Relaxed structures: I4/mmm In(101) on P63/mmc Ta2AlC(0001)

12 cells of In(101) on 13 of Ta2AlC(0001), with [13-1] along [7-5-20]; the film is strained by −3.4% and −4.0% in the plane and +5.9% along its normal. The learned potential PET-MAD placed the film on the substrate, for up to three pairs of terminations. DFT then relaxed up to 6 Å on each side of the interface, with the rest of the substrate held and the rest of the film rigid, and the same atoms of each slab alone.

The interface (Al26C26In60Ta52), relaxed in r2SCAN+rVV10:
164
Lattice="-3.0678 10.6273 0 -7.6696 -7.9705 0 0 0 40.32" pbc="T T F"
Al -7.669 -6.205 7.446
Al -6.135 -3.548 7.446
Al -7.669 -0.891 7.446
Al -4.601 -0.891 7.446
Al -1.534 -0.891 7.446
Al -9.203 1.766 7.446
Al -6.135 1.766 7.446
Al -3.067 1.766 7.446
Al -7.669 4.423 7.446
Al -4.601 4.423 7.446
Al -1.534 4.423 7.446
Al -6.135 7.079 7.446
Al -3.067 7.079 7.446
Ta -7.671 -4.427 9.671
Ta -4.603 -4.427 9.671
Ta -9.205 -1.77 9.671
Ta -6.137 -1.77 9.671
Ta -3.069 -1.77 9.671
Ta -7.671 0.887 9.671
Ta -4.603 0.887 9.671
Ta -1.535 0.887 9.671
Ta -9.205 3.543 9.671
Ta -6.137 3.543 9.671
Ta -3.069 3.543 9.671
Ta -4.603 6.2 9.671
Ta -3.069 8.857 9.671
C -6.135 -5.314 10.924
C -7.669 -2.657 10.924
C -4.601 -2.657 10.924
C -9.203 0 10.924
C -6.135 0 10.924
C -3.067 0 10.924
C 0.001 0 10.924
C -7.669 2.657 10.924
C -4.601 2.657 10.924
C -1.533 2.657 10.924
C -6.135 5.314 10.924
C -3.067 5.314 10.924
C -4.601 7.97 10.924
Ta -7.67 -6.199 12.192
Ta -6.136 -3.542 12.192
Ta -7.67 -0.886 12.192
Ta -4.602 -0.886 12.192
Ta -1.534 -0.886 12.192
Ta -9.204 1.771 12.192
Ta -6.136 1.771 12.192
Ta -3.068 1.771 12.192
Ta -7.67 4.428 12.192
Ta -4.602 4.428 12.192
Ta -1.534 4.428 12.192
Ta -6.136 7.085 12.192
Ta -3.068 7.085 12.192
Al -7.67 -4.428 14.41
Al -4.602 -4.428 14.41
Al -9.204 -1.771 14.41
Al -6.136 -1.771 14.41
Al -3.068 -1.771 14.41
Al -7.67 0.886 14.41
Al -4.602 0.886 14.41
Al -1.534 0.886 14.41
Al -9.204 3.542 14.41
Al -6.136 3.542 14.41
Al -3.068 3.542 14.41
Al -4.602 6.199 14.41
Al -3.068 8.856 14.41
Ta -7.666 -6.189 16.649
Ta -6.131 -3.533 16.648
Ta -7.659 -0.873 16.637
Ta -4.598 -0.878 16.645
Ta -1.534 -0.871 16.641
Ta -9.197 1.784 16.64
Ta -6.134 1.779 16.648
Ta -3.066 1.782 16.648
Ta -7.667 4.436 16.649
Ta -4.602 4.43 16.64
Ta -1.527 4.434 16.637
Ta -6.137 7.094 16.64
Ta -3.065 7.095 16.629
C -6.137 -5.312 17.915
C -4.598 -2.657 17.907
C -7.673 -2.646 17.903
C -9.199 0.006 17.875
C -6.136 0.001 17.903
C -3.069 -0.001 17.905
C -7.675 2.655 17.91
C -4.605 2.657 17.907
C -1.536 2.663 17.906
C -6.128 5.312 17.907
C -3.065 5.305 17.874
C -4.609 7.971 17.878
C -3.074 10.619 17.908
Ta -7.675 -4.412 19.143
Ta -4.593 -4.438 19.145
Ta -9.217 -1.762 19.108
Ta -6.126 -1.775 19.143
Ta -3.054 -1.783 19.148
Ta -7.686 0.868 19.149
Ta -4.608 0.877 19.143
Ta -1.545 0.889 19.14
Ta -9.223 3.535 19.143
Ta -6.147 3.527 19.147
Ta -3.076 3.553 19.146
Ta -4.583 6.194 19.111
Ta -3.076 8.83 19.114
In -7.715 -6.151 21.571
In -6.087 -3.531 21.586
In -1.443 -0.964 21.565
In -7.799 -0.923 21.58
In -4.574 -0.908 21.587
In -9.301 1.591 21.575
In -6.152 1.729 21.589
In -3.079 1.78 21.583
In -7.699 4.368 21.584
In -4.583 4.532 21.576
In -1.652 4.594 21.563
In -5.906 7.096 21.563
In -4.802 -4.164 24.338
In -8.722 3.376 24.347
In -7.903 -5.043 24.401
In -7.145 -1.908 24.429
In -9.438 0.277 24.361
In -2.517 5.145 24.414
In -4.807 7.347 24.385
In -4.113 -1.063 24.508
In -1.044 -0.232 24.451
In -6.367 1.216 24.502
In -3.267 2.011 24.513
In -5.561 4.272 24.461
In -5.984 -5.26 27.29
In -8.284 -3.046 27.29
In -5.217 -2.16 27.29
In -2.149 -1.275 27.29
In -7.518 0.054 27.29
In -4.45 0.939 27.29
In -1.382 1.825 27.29
In -9.818 2.268 27.29
In -6.751 3.153 27.29
In -3.683 4.039 27.29
In -5.984 6.253 27.29
In -2.916 7.139 27.29
In -7.243 -6.578 30.113
In -6.477 -3.478 30.113
In -3.409 -2.592 30.113
In -8.777 -1.264 30.113
In -5.71 -0.378 30.113
In -2.642 0.507 30.113
In -8.01 1.836 30.113
In -4.943 2.721 30.113
In -1.875 3.607 30.113
In -7.244 4.935 30.113
In -4.176 5.821 30.113
In -3.409 8.921 30.113
In -7.737 -4.784 32.918
In -4.669 -3.898 32.918
In -6.97 -1.684 32.918
In -3.902 -0.798 32.918
In -0.834 0.087 32.918
In -9.271 0.53 32.918
In -6.203 1.415 32.918
In -3.135 2.301 32.918
In -8.504 3.63 32.918
In -5.436 4.515 32.918
In -2.368 5.401 32.918
In -4.669 7.615 32.918

The strained slab of I4/mmm In(101) alone (In60), relaxed in r2SCAN+rVV10:
60
Lattice="-3.0678 10.6273 0 -7.6696 -7.9705 0 0 0 25.6" pbc="T T F"
In -7.738 -6.647 7.175
In -6.971 -3.548 7.175
In -3.903 -2.662 7.175
In -9.272 -1.334 7.175
In -6.204 -0.448 7.175
In -3.136 0.437 7.175
In -8.505 1.766 7.175
In -5.437 2.652 7.175
In -2.369 3.537 7.175
In -7.738 4.866 7.175
In -4.67 5.751 7.175
In -3.903 8.851 7.175
In -8.238 -4.864 9.991
In -5.17 -3.978 9.991
In -7.471 -1.765 9.991
In -4.403 -0.879 9.991
In -1.335 0.007 9.991
In -9.772 0.449 9.991
In -6.704 1.335 9.991
In -3.636 2.221 9.991
In -9.005 3.549 9.991
In -5.937 4.435 9.991
In -2.869 5.32 9.991
In -5.17 7.534 9.991
In -6.436 -5.286 12.796
In -8.737 -3.072 12.796
In -5.669 -2.186 12.796
In -2.601 -1.301 12.796
In -7.97 0.028 12.796
In -4.902 0.913 12.796
In -1.834 1.799 12.796
In -10.271 2.242 12.796
In -7.203 3.127 12.796
In -4.135 4.013 12.796
In -6.436 6.227 12.796
In -3.368 7.113 12.796
In -7.696 -6.603 15.62
In -6.929 -3.504 15.62
In -3.861 -2.618 15.62
In -9.23 -1.29 15.62
In -6.162 -0.404 15.62
In -3.094 0.481 15.62
In -8.463 1.81 15.62
In -5.395 2.695 15.62
In -2.327 3.581 15.62
In -7.696 4.909 15.62
In -4.628 5.795 15.62
In -3.861 8.895 15.62
In -8.189 -4.81 18.425
In -5.121 -3.924 18.425
In -7.422 -1.71 18.425
In -4.355 -0.824 18.425
In -1.287 0.061 18.425
In -9.723 0.504 18.425
In -6.655 1.39 18.425
In -3.588 2.275 18.425
In -8.956 3.604 18.425
In -5.888 4.489 18.425
In -2.821 5.375 18.425
In -5.122 7.589 18.425
